Relaxed structures from a DFT study of a vacancy of Ti in TiO2 (P42/mnm)

They can include metastable forms, forms that only their symmetry keeps from distorting, and reference structures, such as a clean host or a free molecule. Many lattices were held, and may come from another functional. Learned potentials proposed many of the starting structures, and made any amorphous part.

A supercell with the defect (96 O and 47 Ti atoms, charge -1, net moment 1 μB), relaxed in HSE06:
143
Lattice="0 9.1924 8.8595 9.1924 0 -8.8595 0 9.1924 -8.8595" pbc="T T T"
O 7.778 7.801 -14.752
O 8.3 5.515 -13.259
Ti 6.928 6.952 -13.27
O 8.239 10.09 -13.272
O 5.529 8.379 -13.234
O 7.906 12.495 -12.033
Ti 9.172 4.595 -11.842
O 7.798 7.793 -11.801
Ti 4.429 9.071 -11.776
Ti 9.131 9.309 -11.774
Ti 9.181 13.763 -11.776
O 5.776 11.019 -11.714
O 5.424 12.032 -10.973
O 5.494 8.335 -10.352
O 8.299 5.511 -10.333
Ti 6.925 6.911 -10.304
O 8.34 10.04 -10.337
O 3.654 10.064 -10.326
O 8.307 14.688 -10.333
O 7.798 3.197 -8.86
O 5.997 6.012 -8.868
O 3.165 7.767 -8.852
O 7.771 7.81 -8.855
Ti 4.655 9.272 -8.881
Ti 9.09 9.285 -8.884
O 3.221 12.369 -8.85
Ti 9.11 13.701 -8.877
O 7.78 16.975 -8.853
O 6.007 15.138 -8.841
O 5.893 10.532 -8.662
O 7.81 12.479 -8.718
Ti 6.94 2.306 -7.48
Ti 6.867 11.529 -7.526
O 8.292 0.893 -7.385
O 5.494 3.704 -7.412
O 3.702 5.496 -7.404
O 8.324 5.514 -7.397
Ti 2.38 6.931 -7.392
Ti 6.8 6.908 -7.379
O 0.883 8.311 -7.362
O 8.289 10.101 -7.365
Ti 2.298 11.389 -7.372
O 5.458 12.927 -7.366
O 5.459 8.255 -7.35
O 3.634 10.049 -7.336
O 8.309 14.726 -7.338
Ti 6.88 16.019 -7.348
O 7.823 3.234 -5.957
Ti 4.64 4.571 -5.953
O 6.007 1.425 -5.935
O 3.191 3.188 -5.907
O 1.407 5.998 -5.873
O 6.008 5.997 -5.913
O 3.188 7.776 -5.88
O 7.78 7.811 -5.907
Ti 0.027 9.18 -5.917
Ti 4.632 9.221 -5.866
Ti 9.172 9.188 -5.904
O 1.37 10.612 -5.888
O 5.975 10.591 -5.859
O 3.221 12.368 -5.898
O 7.785 12.405 -5.866
O 5.993 15.205 -5.876
Ti 4.632 13.713 -5.793
Ti 7.048 2.449 -4.459
O 5.51 3.731 -4.534
O 3.712 5.482 -4.451
O 8.342 5.563 -4.467
Ti 6.952 11.483 -4.525
O 0.973 12.944 -4.466
O 3.706 0.918 -4.413
Ti 2.328 2.319 -4.426
O 0.886 3.703 -4.416
Ti 7.006 6.872 -4.424
Ti 2.226 6.96 -4.439
O 0.893 8.305 -4.437
O 5.481 8.287 -4.408
O 3.695 10.065 -4.403
O 8.301 10.086 -4.419
Ti 2.285 11.586 -4.407
O 5.498 12.897 -4.392
O 3.694 14.676 -4.417
Ti 4.561 4.665 -3.088
O 3.146 3.212 -2.976
Ti 4.586 9.167 -2.981
O 1.392 10.616 -2.955
O 1.414 15.208 -2.955
O 3.175 16.975 -2.952
O 6.034 5.929 -2.942
O 1.422 5.986 -2.935
O 3.206 7.758 -2.933
O 7.768 7.781 -2.934
O 5.994 10.582 -2.922
O 3.197 12.381 -2.934
O 7.795 12.387 -2.941
Ti 4.629 13.863 -2.894
O 5.981 15.215 -2.945
Ti 6.884 11.466 -1.56
O 0.901 3.702 -1.471
O 3.871 5.323 -1.477
Ti 6.861 6.891 -1.481
Ti 2.186 6.965 -1.485
O 0.915 8.287 -1.468
O 5.491 8.268 -1.455
O 3.686 10.077 -1.458
O 8.298 10.081 -1.47
Ti 2.341 11.451 -1.476
O 0.891 12.899 -1.469
O 5.491 12.908 -1.476
O 3.688 14.685 -1.472
O 0.881 17.485 -1.469
Ti 2.279 2.348 -1.442
Ti 2.19 16.027 -1.404
O 1.393 1.419 0.004
Ti 0.038 4.648 0.002
O 1.436 5.993 -0.009
O 3.217 7.773 -0.003
Ti 4.619 9.18 0.027
Ti 9.121 9.151 0
O 1.392 10.609 0.01
O 6.002 10.593 -0.006
O 3.196 12.387 -0.001
Ti 4.556 13.751 -0.003
O 1.398 15.205 0.03
Ti 4.443 4.717 0.202
O 0.916 3.728 1.472
O 3.665 5.527 1.544
Ti 2.295 7.077 1.504
O 0.892 8.316 1.486
O 5.491 8.299 1.488
O 3.702 10.087 1.477
Ti 2.267 11.456 1.496
O 0.916 12.908 1.509
Ti 0.049 4.634 2.891
O 1.41 6.033 2.941
Ti 0.049 13.815 2.931
O 3.183 7.8 2.977
Ti 4.72 9.315 2.98
O 1.396 10.593 2.953
Ti 2.274 6.846 4.403
O 0.881 8.297 4.436
Ti 0.062 9.223 5.909
O 1.395 10.585 5.912
